Relaxed structures from a DFT study of Y in place of Zr at the 180° domain wall on (010) in polar orthorhombic (Pca21) ZrO2

They can include metastable forms and reference structures, such as a clean host or a free molecule. Learned potentials proposed many of the starting structures, and made any amorphous part.

The defect with the wall at one place (O112YZr55, charge -1), relaxed in r2SCAN+rVV10:
168
Lattice="5.0826 5.2714 0 -5.0826 5.2714 0 0.0007 0.0002 35.3542" pbc="T T T"
O -1.302 1.379 0.24
O -3.843 6.526 0.241
O 1.24 6.526 0.24
O -1.301 6.651 0.24
Zr 0.004 2.81 1.165
Zr -2.537 5.095 1.165
Zr 2.545 5.095 1.165
Zr 0.004 8.082 1.165
O -3.181 3.307 2.145
O 1.902 3.307 2.145
O -0.639 4.599 2.144
O -0.639 9.87 2.145
O -0.622 1.963 2.915
O -3.163 5.943 2.916
O 1.919 5.943 2.915
O -0.622 7.235 2.916
Zr 0.034 0.169 3.873
Zr 0.034 5.441 3.873
Zr -2.507 7.737 3.873
Zr 2.575 7.737 3.873
O -1.234 3.873 4.842
O -3.775 4.034 4.842
O 1.307 4.034 4.842
O -1.234 9.144 4.842
O 1.309 1.398 5.257
O -1.232 6.508 5.257
O 3.851 6.508 5.257
O 1.309 6.67 5.257
Zr 0.036 2.805 6.218
Zr -2.505 5.101 6.218
Zr 2.577 5.101 6.218
Zr 0.036 8.077 6.218
O -3.159 3.308 7.183
O 1.924 3.308 7.183
O -0.618 4.599 7.183
O -0.618 9.871 7.183
O -0.629 1.965 7.954
O -3.17 5.942 7.954
O 1.912 5.943 7.954
O -0.629 7.236 7.954
Zr 0.016 0.176 8.926
Zr 0.016 5.447 8.926
Zr -2.526 7.732 8.926
Zr 2.557 7.732 8.926
O 1.254 3.893 9.859
O -1.287 4.015 9.859
O 3.796 4.015 9.858
O 1.254 9.164 9.859
O 1.284 1.375 10.302
O -1.257 6.532 10.302
O 3.826 6.532 10.302
O 1.284 6.647 10.301
Zr -0.015 2.812 11.254
Zr -2.556 5.096 11.254
Zr 2.527 5.096 11.253
Zr -0.015 8.083 11.253
O -1.909 3.307 12.208
O 3.173 3.306 12.207
O 0.633 4.601 12.209
O 0.631 9.873 12.208
O 0.628 1.96 12.976
O -1.912 5.949 12.975
O 3.171 5.948 12.975
O 0.63 7.231 12.975
Zr -0.03 0.167 13.961
Zr -0.03 5.44 13.961
Zr -2.571 7.741 13.961
Zr 2.513 7.739 13.961
O 1.233 3.867 14.914
O -1.308 4.042 14.911
O 3.773 4.041 14.91
O 1.234 9.137 14.909
O -1.295 1.404 15.317
O -3.835 6.504 15.313
O 1.247 6.501 15.313
O -1.295 6.677 15.314
Zr -0.023 2.802 16.312
Zr -2.566 5.107 16.311
Zr 2.518 5.105 16.314
Zr -0.023 8.073 16.312
O -1.88 3.324 17.27
O 0.664 4.581 17.281
O -1.878 8.594 17.273
O 0.654 9.862 17.26
O 0.677 1.941 17.997
O -1.858 5.968 17.996
O 3.221 5.96 18.005
O 0.685 7.204 17.991
Zr -0.001 0.16 19.019
Zr -0.009 5.443 19.021
Zr -2.55 7.744 19.019
Zr 2.544 7.74 19.015
O 1.263 9.136 19.901
O 1.257 3.872 19.97
O -1.286 4.04 19.961
O 3.797 4.035 19.969
O -3.81 6.509 20.346
O -1.272 1.398 20.377
O 1.264 6.522 20.369
O -1.279 6.681 20.362
Zr -0.004 2.808 21.375
Zr -2.545 5.099 21.365
Zr 2.523 5.108 21.37
Zr 0.002 8.092 21.36
O -4.348 4.562 22.218
O 0.644 4.628 22.308
O -1.845 3.333 22.356
O -1.828 8.644 22.376
O 0.739 2.017 23.039
O -1.879 5.969 23.084
O 3.074 6.004 23.066
O 0.616 7.265 23.116
Y -0.033 0.139 24.054
Zr -0.015 5.441 24.066
Zr -2.551 7.742 24.094
Zr 2.51 7.748 24.087
O 1.228 3.892 25.042
O -1.294 4.044 25.061
O 3.738 3.973 25.133
O 1.275 9.09 25.139
O -1.342 1.433 25.499
O 1.227 6.487 25.461
O -3.799 6.578 25.533
O -1.284 6.644 25.464
Zr -0.022 2.798 26.417
Zr -2.57 5.108 26.426
Zr 2.511 5.104 26.426
Zr -0.036 8.058 26.435
O 0.667 4.575 27.44
O 0.653 9.855 27.447
O -1.867 3.347 27.462
O 3.205 3.332 27.48
O 0.627 1.957 28.191
O -1.893 5.963 28.171
O 3.181 5.958 28.176
O 0.654 7.213 28.173
Zr -0.047 0.166 29.131
Zr -0.043 5.434 29.129
Zr -2.592 7.739 29.14
Zr 2.505 7.742 29.129
O 1.228 3.869 30.138
O -1.31 4.043 30.141
O 3.77 4.042 30.144
O 1.23 9.136 30.133
O -1.331 1.407 30.541
O -3.873 6.497 30.545
O 1.21 6.499 30.538
O -1.329 6.675 30.538
Zr -0.048 2.801 31.486
Zr -2.589 5.103 31.485
Zr 2.493 5.106 31.485
Zr -0.046 8.073 31.482
O -1.927 3.312 32.478
O 3.154 3.312 32.477
O 0.614 4.591 32.479
O 0.616 9.861 32.478
O 0.615 1.965 33.246
O -1.926 5.939 33.245
O 3.158 5.939 33.245
O 0.616 7.236 33.243
Zr -0.029 0.174 34.192
Zr -0.029 5.447 34.193
Zr -2.571 7.731 34.192
Zr 2.512 7.73 34.193
O -1.271 3.896 35.151
O -3.812 4.009 35.151
O 1.27 4.009 35.151
O -1.271 9.168 35.151

The defect with the wall at one place (O112YZr55, charge -1), relaxed in r2SCAN+rVV10:
168
Lattice="5.0826 5.2714 0 -5.0826 5.2714 0 0.0007 0.0002 35.3542" pbc="T T T"
O -1.222 1.374 0.21
O -3.763 6.531 0.21
O 1.319 6.531 0.21
O -1.222 6.646 0.21
Zr 0.077 2.81 1.162
Zr -2.464 5.095 1.162
Zr 2.619 5.095 1.162
Zr 0.077 8.082 1.162
O -3.11 3.305 2.116
O 1.972 3.305 2.117
O -0.57 4.6 2.117
O -0.569 9.872 2.116
O -0.565 1.959 2.884
O -3.108 5.947 2.884
O 1.975 5.948 2.884
O -0.567 7.23 2.883
Zr 0.092 0.166 3.87
Zr 0.092 5.439 3.87
Zr -2.45 7.738 3.87
Zr 2.633 7.74 3.87
O -1.17 3.866 4.823
O -3.71 4.04 4.819
O 1.371 4.041 4.82
O -1.171 9.136 4.817
O -1.185 1.231 5.222
O -1.185 6.5 5.222
O -3.726 6.675 5.226
O 1.357 6.676 5.222
Zr 0.085 2.801 6.22
Zr -2.456 5.104 6.223
Zr 2.629 5.106 6.22
Zr 0.085 8.073 6.221
O -3.142 3.321 7.181
O 1.942 3.323 7.179
O -0.602 4.58 7.19
O -0.591 9.861 7.168
O -0.614 1.94 7.906
O -3.159 5.959 7.913
O 1.921 5.967 7.905
O -0.623 7.204 7.9
Zr 0.063 0.159 8.928
Zr 0.071 5.442 8.93
Zr -2.482 7.739 8.923
Zr 2.612 7.743 8.928
O -1.201 9.136 9.81
O -1.194 3.872 9.878
O -3.734 4.034 9.877
O 1.348 4.039 9.87
O 1.335 1.397 10.286
O -1.201 6.521 10.277
O 3.872 6.509 10.255
O 1.341 6.68 10.27
Zr 0.067 2.807 11.284
Zr -2.46 5.108 11.279
Zr 2.607 5.098 11.274
Zr 0.061 8.092 11.269
O -0.67 9.833 12.126
O -0.58 4.628 12.216
O 1.909 3.332 12.264
O -3.19 3.371 12.284
O -0.675 2.017 12.948
O -3.01 6.003 12.976
O 1.943 5.968 12.994
O -0.552 7.264 13.024
Y 0.096 0.138 13.963
Zr 0.078 5.441 13.975
Zr -2.448 7.746 13.995
Zr 2.614 7.741 14.003
O -1.166 3.891 14.951
O -3.676 3.972 15.041
O 1.356 4.043 14.969
O -1.212 9.09 15.047
O -1.222 1.305 15.442
O -1.165 6.487 15.37
O 1.346 6.643 15.373
O -3.678 6.704 15.408
Zr 0.084 2.798 16.326
Zr -2.449 5.103 16.335
Zr 2.632 5.108 16.334
Zr 0.097 8.057 16.344
O -0.606 4.574 17.349
O -3.145 3.332 17.389
O 1.928 3.347 17.371
O -0.592 9.854 17.356
O -0.566 1.956 18.099
O -3.119 5.957 18.084
O 1.954 5.962 18.079
O -0.592 7.212 18.081
Zr 0.109 0.165 19.039
Zr 0.105 5.433 19.038
Zr -2.443 7.742 19.037
Zr 2.653 7.738 19.048
O -1.166 3.868 20.046
O 1.372 4.041 20.049
O -1.168 9.135 20.042
O -3.708 4.041 20.053
O -1.148 6.498 20.446
O -3.689 6.678 20.449
O 1.391 6.674 20.446
O -1.148 1.225 20.454
Zr 0.11 2.8 21.394
Zr -2.431 5.105 21.394
Zr 2.651 5.102 21.394
Zr 0.108 8.072 21.391
O -3.092 3.31 22.386
O 1.989 3.311 22.387
O -0.552 4.59 22.387
O -0.553 9.86 22.387
O -0.553 1.964 23.154
O -3.096 5.938 23.154
O 1.988 5.938 23.153
O -0.554 7.234 23.152
Zr 0.091 0.173 24.101
Zr 0.092 5.446 24.101
Zr -2.449 7.729 24.102
Zr 2.633 7.729 24.101
O -3.749 3.895 25.06
O 1.334 3.895 25.06
O -1.208 4.008 25.06
O -1.208 9.279 25.06
O -1.178 1.253 25.503
O -1.178 6.525 25.503
O -3.719 6.649 25.503
O 1.363 6.649 25.503
Zr 0.058 2.809 26.427
Zr -2.483 5.094 26.428
Zr 2.599 5.094 26.428
Zr 0.058 8.081 26.428
O -1.84 3.306 27.407
O -4.381 4.598 27.407
O 0.701 4.598 27.407
O -1.84 8.577 27.408
O 0.684 1.962 28.178
O -1.857 5.942 28.178
O 3.225 5.942 28.178
O 0.684 7.233 28.178
Zr 0.028 0.168 29.136
Zr 0.028 5.44 29.136
Zr -2.513 7.736 29.136
Zr 2.569 7.736 29.136
O 1.296 3.871 30.105
O -1.245 4.032 30.105
O 3.838 4.032 30.105
O 1.296 9.143 30.105
O -1.247 1.397 30.519
O -3.788 6.507 30.519
O 1.294 6.507 30.519
O -1.247 6.669 30.519
Zr 0.026 2.804 31.481
Zr -2.515 5.1 31.481
Zr 2.568 5.1 31.481
Zr 0.026 8.076 31.481
O -1.861 3.307 32.446
O -4.403 4.598 32.446
O 0.68 4.598 32.446
O -1.861 8.578 32.446
O 0.691 1.964 33.217
O -1.85 5.941 33.217
O 3.233 5.941 33.217
O 0.691 7.235 33.217
Zr 0.047 0.174 34.189
Zr 0.047 5.446 34.189
Zr -2.494 7.731 34.189
Zr 2.588 7.731 34.189
O -1.192 3.892 35.121
O -3.733 4.014 35.121
O 1.35 4.014 35.121
O -1.192 9.163 35.121

The defect with the wall at one place (O112YZr55, charge -1), relaxed in r2SCAN+rVV10:
168
Lattice="5.0826 5.2714 0 -5.0826 5.2714 0 0.0007 0.0002 35.3542" pbc="T T T"
O -1.29 1.376 0.227
O -3.831 6.527 0.227
O 1.252 6.527 0.227
O -1.29 6.647 0.227
Zr 0.014 2.809 1.165
Zr -2.527 5.093 1.165
Zr 2.555 5.093 1.165
Zr 0.014 8.081 1.165
O -3.169 3.303 2.131
O 1.913 3.303 2.132
O -0.628 4.599 2.131
O -0.628 9.871 2.131
O -0.617 1.96 2.902
O -3.158 5.943 2.902
O 1.924 5.943 2.902
O -0.617 7.231 2.902
Zr 0.04 0.167 3.873
Zr 0.04 5.439 3.873
Zr -2.501 7.736 3.873
Zr 2.581 7.736 3.873
O -1.224 3.87 4.829
O -3.765 4.033 4.829
O 1.317 4.033 4.829
O -1.224 9.142 4.829
O 1.312 1.396 5.244
O -1.229 6.508 5.244
O 3.854 6.508 5.244
O 1.312 6.667 5.243
Zr 0.043 2.805 6.219
Zr -2.498 5.099 6.219
Zr 2.584 5.099 6.219
Zr 0.043 8.076 6.219
O -3.151 3.304 7.169
O 1.93 3.305 7.171
O -0.61 4.599 7.17
O -0.61 9.871 7.17
O -0.627 1.961 7.942
O -3.169 5.943 7.941
O 1.914 5.943 7.941
O -0.627 7.233 7.941
Zr 0.018 0.173 8.927
Zr 0.019 5.445 8.927
Zr -2.523 7.732 8.927
Zr 2.56 7.73 8.927
O 1.256 3.891 9.848
O -1.286 4.016 9.845
O 3.796 4.015 9.844
O 1.256 9.16 9.842
O 1.286 1.374 10.288
O -1.256 6.532 10.289
O 3.827 6.532 10.292
O 1.286 6.643 10.289
Zr -0.011 2.812 11.254
Zr -2.554 5.095 11.253
Zr 2.53 5.093 11.256
Zr -0.011 8.083 11.254
O -1.909 3.301 12.19
O 3.175 3.3 12.192
O 0.634 4.6 12.2
O 0.625 9.881 12.181
O 0.634 1.959 12.966
O -1.9 5.947 12.965
O 3.179 5.939 12.973
O 0.642 7.222 12.959
Zr -0.009 0.163 13.963
Zr -0.017 5.446 13.965
Zr -2.557 7.738 13.963
Zr 2.536 7.735 13.959
O 1.261 9.144 14.836
O 1.254 3.879 14.905
O -1.289 4.03 14.897
O 3.794 4.026 14.904
O -1.276 1.391 15.325
O -3.813 6.514 15.295
O 1.261 6.527 15.316
O -1.282 6.674 15.309
Zr -0.005 2.807 16.314
Zr -2.547 5.095 16.304
Zr 2.52 5.107 16.309
Zr -0.001 8.092 16.3
O -4.356 4.561 17.154
O 0.637 4.629 17.245
O -1.851 3.33 17.294
O 3.246 3.369 17.312
O 0.731 2.019 17.982
O -1.888 5.966 18.027
O 3.065 6 18.01
O 0.608 7.266 18.057
Y -0.034 0.139 18.994
Zr -0.017 5.441 19.006
Zr -2.553 7.741 19.033
Zr 2.509 7.746 19.027
O 1.228 3.891 19.982
O -1.294 4.043 20
O 3.738 3.971 20.072
O 1.274 9.09 20.078
O -1.342 1.433 20.438
O 1.228 6.486 20.4
O -1.284 6.644 20.404
O -3.799 6.576 20.472
Zr -0.02 2.797 21.357
Zr -2.569 5.108 21.365
Zr 2.512 5.104 21.366
Zr -0.034 8.056 21.375
O -1.86 3.349 22.405
O 3.213 3.335 22.423
O 0.674 4.571 22.382
O 0.661 9.851 22.39
O 0.632 1.954 23.127
O -1.888 5.964 23.107
O 3.186 5.959 23.112
O 0.659 7.21 23.109
Zr -0.047 0.163 24.069
Zr -0.043 5.431 24.068
Zr -2.591 7.739 24.078
Zr 2.505 7.743 24.067
O 1.229 3.861 25.085
O -1.309 4.047 25.088
O 3.772 4.047 25.092
O 1.232 9.129 25.081
O -1.331 1.415 25.476
O -3.873 6.487 25.48
O 1.21 6.489 25.473
O -1.328 6.682 25.473
Zr -0.043 2.795 26.43
Zr -2.584 5.106 26.429
Zr 2.498 5.109 26.43
Zr -0.041 8.067 26.426
O -1.889 3.33 27.446
O 3.193 3.329 27.446
O 0.652 4.57 27.447
O 0.654 9.84 27.446
O 0.642 1.942 28.165
O -1.899 5.959 28.163
O 3.185 5.959 28.164
O 0.643 7.213 28.162
Zr -0.045 0.162 29.134
Zr -0.046 5.434 29.134
Zr -2.587 7.74 29.133
Zr 2.496 7.739 29.134
O 1.225 3.862 30.127
O -1.317 4.039 30.127
O 3.766 4.039 30.127
O 1.225 9.134 30.127
O -1.327 1.403 30.527
O -3.868 6.498 30.528
O 1.215 6.498 30.527
O -1.327 6.675 30.527
Zr -0.047 2.8 31.486
Zr -2.589 5.102 31.486
Zr 2.494 5.102 31.486
Zr -0.048 8.072 31.486
O -1.926 3.31 32.465
O 3.156 3.31 32.465
O 0.615 4.592 32.465
O 0.615 9.864 32.466
O 0.625 1.962 33.232
O -1.916 5.94 33.231
O 3.166 5.94 33.232
O 0.625 7.234 33.231
Zr -0.02 0.173 34.194
Zr -0.02 5.445 34.194
Zr -2.562 7.729 34.193
Zr 2.521 7.729 34.193
O -1.259 3.893 35.138
O -3.801 4.01 35.138
O 1.282 4.01 35.138
O -1.259 9.164 35.138

The defect with the wall at one place (O112YZr55, charge -1), relaxed in r2SCAN+rVV10:
168
Lattice="5.0826 5.2714 0 -5.0826 5.2714 0 0.0007 0.0002 35.3542" pbc="T T T"
O -1.286 1.376 0.227
O -3.827 6.527 0.227
O 1.256 6.527 0.228
O -1.285 6.647 0.227
Zr 0.019 2.809 1.166
Zr -2.523 5.094 1.166
Zr 2.56 5.093 1.166
Zr 0.019 8.081 1.165
O -3.167 3.305 2.135
O 1.916 3.305 2.135
O -0.626 4.598 2.134
O -0.626 9.869 2.135
O -0.612 1.958 2.9
O -3.153 5.945 2.901
O 1.929 5.945 2.901
O -0.612 7.229 2.9
Zr 0.051 0.165 3.873
Zr 0.051 5.437 3.873
Zr -2.49 7.738 3.873
Zr 2.592 7.738 3.873
O -1.212 3.864 4.837
O -3.753 4.039 4.837
O 1.33 4.039 4.837
O -1.212 9.136 4.837
O 1.323 1.404 5.24
O -1.218 6.5 5.24
O 3.865 6.5 5.24
O 1.323 6.675 5.24
Zr 0.051 2.8 6.224
Zr -2.49 5.104 6.224
Zr 2.592 5.103 6.224
Zr 0.052 8.071 6.224
O -3.172 3.322 7.198
O 1.909 3.323 7.199
O -0.631 4.581 7.197
O -0.632 9.852 7.199
O -0.64 1.939 7.922
O -3.18 5.965 7.921
O 1.903 5.965 7.922
O -0.638 7.21 7.922
Zr 0.05 0.163 8.929
Zr 0.052 5.433 8.93
Zr -2.49 7.742 8.93
Zr 2.592 7.741 8.931
O -1.203 3.862 9.879
O -3.748 4.042 9.875
O 1.337 4.042 9.882
O -1.205 9.133 9.883
O 1.322 1.401 10.282
O -1.217 6.503 10.284
O 3.865 6.503 10.285
O 1.323 6.669 10.283
Zr 0.058 2.804 11.282
Zr -2.482 5.098 11.279
Zr 2.601 5.099 11.282
Zr 0.061 8.075 11.28
O -3.126 3.292 12.199
O 1.94 3.305 12.22
O -0.599 4.599 12.225
O -0.597 9.869 12.224
O -0.619 1.954 12.991
O -3.164 5.948 12.98
O 1.916 5.941 12.994
O -0.623 7.226 12.986
Zr 0.031 0.169 13.995
Zr 0.022 5.447 13.992
Zr -2.515 7.732 13.985
Zr 2.573 7.728 13.977
O 1.276 9.155 14.831
O 1.266 3.896 14.903
O -1.277 4.01 14.897
O 3.806 4.006 14.901
O 1.294 1.38 15.327
O -1.255 6.537 15.341
O 1.29 6.655 15.348
O 3.832 6.53 15.358
Zr -0.003 2.814 16.317
Zr -2.543 5.081 16.309
Zr 2.519 5.098 16.315
Zr -0.001 8.1 16.3
O -4.4 4.593 17.123
O 0.596 4.651 17.225
O -1.893 3.308 17.275
O 3.205 3.347 17.291
O 0.685 2.047 18.017
O 3.02 5.975 18.041
O -1.932 5.946 18.054
O 0.569 7.288 18.081
Y -0.041 0.141 18.997
Zr -0.027 5.447 19.01
Zr -2.567 7.739 19.039
Zr 2.499 7.739 19.035
O 1.223 3.902 19.982
O -1.298 4.036 19.995
O 3.733 3.965 20.067
O 1.27 9.096 20.076
O -1.346 1.428 20.446
O 1.222 6.493 20.408
O -1.288 6.639 20.41
O -3.803 6.581 20.48
Zr -0.025 2.799 21.358
Zr -2.573 5.107 21.365
Zr 2.508 5.104 21.366
Zr -0.039 8.058 21.375
O -1.869 3.349 22.402
O 3.205 3.334 22.42
O 0.666 4.574 22.381
O 0.651 9.854 22.387
O 0.622 1.958 23.13
O -1.897 5.963 23.11
O 3.176 5.958 23.116
O 0.649 7.214 23.113
Zr -0.052 0.165 24.07
Zr -0.048 5.433 24.069
Zr -2.596 7.74 24.079
Zr 2.501 7.743 24.069
O 1.225 3.863 25.085
O -1.313 4.047 25.088
O 3.768 4.047 25.091
O 1.228 9.131 25.08
O -1.334 1.415 25.477
O -3.876 6.489 25.481
O 1.207 6.491 25.474
O -1.332 6.683 25.474
Zr -0.046 2.796 26.43
Zr -2.587 5.107 26.429
Zr 2.495 5.11 26.43
Zr -0.044 8.068 26.427
O -1.89 3.332 27.446
O 3.192 3.331 27.446
O 0.651 4.57 27.447
O 0.652 9.84 27.446
O 0.641 1.943 28.165
O -1.9 5.96 28.163
O 3.184 5.96 28.164
O 0.642 7.213 28.162
Zr -0.045 0.163 29.134
Zr -0.046 5.435 29.134
Zr -2.587 7.74 29.134
Zr 2.495 7.74 29.135
O 1.225 3.863 30.127
O -1.316 4.04 30.127
O 3.767 4.04 30.127
O 1.225 9.134 30.127
O -1.327 1.404 30.528
O -3.868 6.498 30.528
O 1.215 6.499 30.527
O -1.327 6.676 30.528
Zr -0.046 2.8 31.486
Zr -2.587 5.103 31.486
Zr 2.495 5.102 31.486
Zr -0.046 8.072 31.487
O -1.924 3.311 32.466
O 3.159 3.311 32.466
O 0.617 4.592 32.466
O 0.618 9.863 32.466
O 0.628 1.963 33.232
O -1.913 5.941 33.231
O 3.169 5.94 33.232
O 0.628 7.234 33.232
Zr -0.017 0.174 34.194
Zr -0.017 5.445 34.194
Zr -2.558 7.729 34.194
Zr 2.525 7.729 34.194
O -1.255 3.893 35.139
O -3.796 4.01 35.139
O 1.286 4.01 35.139
O -1.255 9.164 35.139

The defect with the wall at one place (O112YZr55, charge -1), relaxed in r2SCAN+rVV10:
168
Lattice="5.0826 5.2714 0 -5.0826 5.2714 0 0.0007 0.0002 35.3542" pbc="T T T"
O -1.231 1.376 0.223
O -3.772 6.528 0.223
O 1.31 6.528 0.223
O -1.231 6.648 0.223
Zr 0.072 2.81 1.161
Zr -2.469 5.095 1.161
Zr 2.613 5.095 1.161
Zr 0.072 8.081 1.161
O -3.115 3.306 2.13
O 1.968 3.306 2.13
O -0.574 4.598 2.13
O -0.574 9.87 2.13
O -0.561 1.959 2.896
O -3.103 5.946 2.896
O 1.98 5.946 2.896
O -0.561 7.231 2.896
Zr 0.1 0.166 3.868
Zr 0.1 5.438 3.868
Zr -2.441 7.738 3.868
Zr 2.641 7.738 3.868
O -1.164 3.865 4.833
O -3.705 4.04 4.832
O 1.377 4.04 4.833
O -1.164 9.137 4.832
O -1.171 1.228 5.234
O -1.171 6.5 5.234
O -3.712 6.677 5.234
O 1.371 6.677 5.234
Zr 0.097 2.8 6.219
Zr -2.444 5.105 6.219
Zr 2.639 5.105 6.219
Zr 0.097 8.071 6.219
O -3.132 3.326 7.195
O 1.95 3.327 7.196
O -0.592 4.578 7.197
O -0.591 9.851 7.195
O -0.598 1.939 7.914
O -3.14 5.967 7.913
O 1.943 5.968 7.913
O -0.599 7.209 7.913
Zr 0.095 0.162 8.924
Zr 0.095 5.434 8.923
Zr -2.447 7.743 8.924
Zr 2.636 7.744 8.923
O -1.162 3.858 9.884
O -3.702 4.048 9.88
O 1.38 4.049 9.881
O -1.162 9.128 9.879
O -1.177 1.226 10.272
O -1.177 6.495 10.273
O -3.718 6.679 10.276
O 1.365 6.681 10.273
Zr 0.096 2.801 11.278
Zr -2.445 5.105 11.28
Zr 2.64 5.106 11.278
Zr 0.096 8.072 11.278
O -3.132 3.321 12.239
O 1.953 3.322 12.236
O -0.592 4.58 12.247
O -0.581 9.861 12.227
O -0.605 1.938 12.962
O -3.15 5.96 12.969
O 1.93 5.968 12.961
O -0.614 7.202 12.955
Zr 0.074 0.159 13.986
Zr 0.082 5.442 13.986
Zr -2.472 7.737 13.98
Zr 2.622 7.743 13.984
O -1.183 3.874 14.932
O -3.722 4.03 14.928
O 1.36 4.035 14.919
O -1.19 9.137 14.86
O -1.197 1.245 15.315
O -1.188 6.526 15.336
O -3.734 6.66 15.346
O 1.355 6.674 15.33
Zr 0.085 2.81 16.337
Zr -2.441 5.103 16.333
Zr 2.626 5.092 16.323
Zr 0.077 8.095 16.323
O -0.623 9.856 17.155
O 1.96 3.311 17.289
O -3.151 3.356 17.323
O -0.537 4.641 17.251
O -0.631 2.039 18.026
O 1.971 5.946 18.06
O -2.966 5.985 18.053
O -0.519 7.283 18.097
Y 0.118 0.139 19.015
Zr 0.068 5.451 19.031
Zr 2.618 7.71 19.052
Zr -2.446 7.75 19.053
O 1.313 3.911 19.979
O -1.209 4.017 19.99
O 1.379 9.095 20.083
O -1.244 9.226 20.056
O -1.178 6.521 20.44
O 1.333 6.601 20.432
O -1.226 1.309 20.49
O -3.68 6.686 20.48
Zr 0.055 2.804 21.357
Zr -2.484 5.093 21.37
Zr 2.599 5.098 21.368
Zr 0.052 8.062 21.376
O -1.813 3.333 22.391
O -4.377 4.598 22.37
O 0.718 4.589 22.367
O -1.82 8.594 22.404
O 0.678 1.965 23.139
O -1.846 5.949 23.131
O 3.22 5.942 23.142
O 0.698 7.228 23.135
Zr 0.016 0.167 24.072
Zr 0.023 5.435 24.072
Zr -2.525 7.736 24.078
Zr 2.569 7.738 24.075
O 1.296 3.868 25.08
O -1.242 4.04 25.084
O 3.839 4.04 25.087
O 1.298 9.137 25.076
O -1.262 1.41 25.483
O -3.806 6.493 25.482
O 1.279 6.495 25.481
O -1.261 6.679 25.479
Zr 0.025 2.798 26.427
Zr -2.517 5.106 26.426
Zr 2.565 5.107 26.428
Zr 0.025 8.069 26.425
O -1.825 3.331 27.443
O -4.366 4.571 27.443
O 0.717 4.572 27.444
O -1.826 8.601 27.443
O 0.703 1.944 28.164
O -1.838 5.959 28.164
O 3.245 5.959 28.164
O 0.703 7.216 28.163
Zr 0.017 0.164 29.132
Zr 0.017 5.436 29.132
Zr -2.524 7.74 29.132
Zr 2.558 7.74 29.132
O 1.287 3.864 30.124
O -1.254 4.04 30.123
O 3.829 4.04 30.124
O 1.287 9.136 30.124
O -1.265 1.404 30.526
O -3.806 6.5 30.526
O 1.276 6.5 30.526
O -1.265 6.675 30.526
Zr 0.014 2.801 31.483
Zr -2.527 5.103 31.482
Zr 2.556 5.103 31.482
Zr 0.014 8.073 31.483
O -1.866 3.311 32.462
O -4.407 4.593 32.462
O 0.676 4.594 32.462
O -1.866 8.582 32.462
O 0.684 1.963 33.228
O -1.857 5.941 33.228
O 3.225 5.941 33.228
O 0.684 7.235 33.229
Zr 0.039 0.174 34.19
Zr 0.039 5.446 34.19
Zr -2.503 7.73 34.189
Zr 2.58 7.73 34.189
O -1.201 3.894 35.135
O -3.742 4.011 35.135
O 1.341 4.011 35.135
O -1.201 9.165 35.135
